Fr4BiAsP4 (Fmm2)

This crystal was modelled from Fr2AsP2 (Fmmm; itself a constructed crystal) by replacing 50% of the As by Bi in an ordered pattern.

Method
Our DFT code relaxed the cell in HSE06, with our DFT code's soft PAW datasets, plane waves to 480 eV, Gaussian smearing of 0.02 eV. A copy was also relaxed with r2SCAN (our DFT code) and the machine-learned potential PET-MAD-S 1.6.

Computing times, on virtual CPUs of a shared Intel Xeon server
Method | k-points | One run
HSE06 (our DFT code) | 4×4×4 | 4.4 min on 6 CPUs
HSE06 (VASP) | 2×2×2 | not given
r2SCAN (our DFT code) | 4×4×4 | 3.3 min on 2 CPUs
SCAN (VASP) | 4×4×4 | not given
MN15-L (VASP) | 4×4×4 | not given
MN12-SX (VASP) | 2×2×2 | not given
PET-MAD-S 1.6 | n/a | under 1 s on 1 CPU
One run is the wall time to compute the 10-atom cell from scratch, at fixed geometry with those k-points, plus any analysis of its bands, orbitals and charges, which differs between methods. Semilocal runs correct the energies, forces and stresses of HSE06 (VASP) for a coarse k-mesh, and a single run's time leaves them out.

Spin-orbit coupling is left out of the properties listed below, though the crystal holds Bi. The formation energy's elemental references include orthorhombic P.

Properties
Property | Method and value
Band gap (eV) | HSE06 gives 0.96, r2SCAN gives 0.63
Formation energy (eV/atom) | HSE06 gives −0.371, r2SCAN gives −0.471, PET-MAD-S 1.6 gives −0.465
Volume per atom (Å³) | HSE06 gives 42.21, r2SCAN gives 41.78, PET-MAD-S 1.6 gives 40.99
Harmonic-mean electron mass (m_e) | r2SCAN gives 0.930

In HSE06 the valence edge is mainly P p. PBEsol in our DFT code disagrees on the band gap, giving 0.36 eV.

Stability
At 0 K, PBEsol in our DFT code finds it unstable, with imaginary vibration at the zone centre (down to 60i cm⁻¹).

Structure
The crystal is orthorhombic (Fmm2). Its primitive cell in extended XYZ format, in Å:
10
Lattice="0 5.3079 7.8483 5.0659 0 7.8483 5.0659 5.3079 0" pbc="T T T"
P 7.21 5.308 6.84
P 3.088 5.308 8.971
P 2.922 5.308 6.84
P 7.044 5.308 8.971
Bi 5.066 5.308 5.404
As 5.066 5.308 10.079
Fr 2.533 2.654 3.882
Fr 7.599 7.962 11.73
Fr 5.066 2.312 7.883
Fr 5.066 8.303 7.883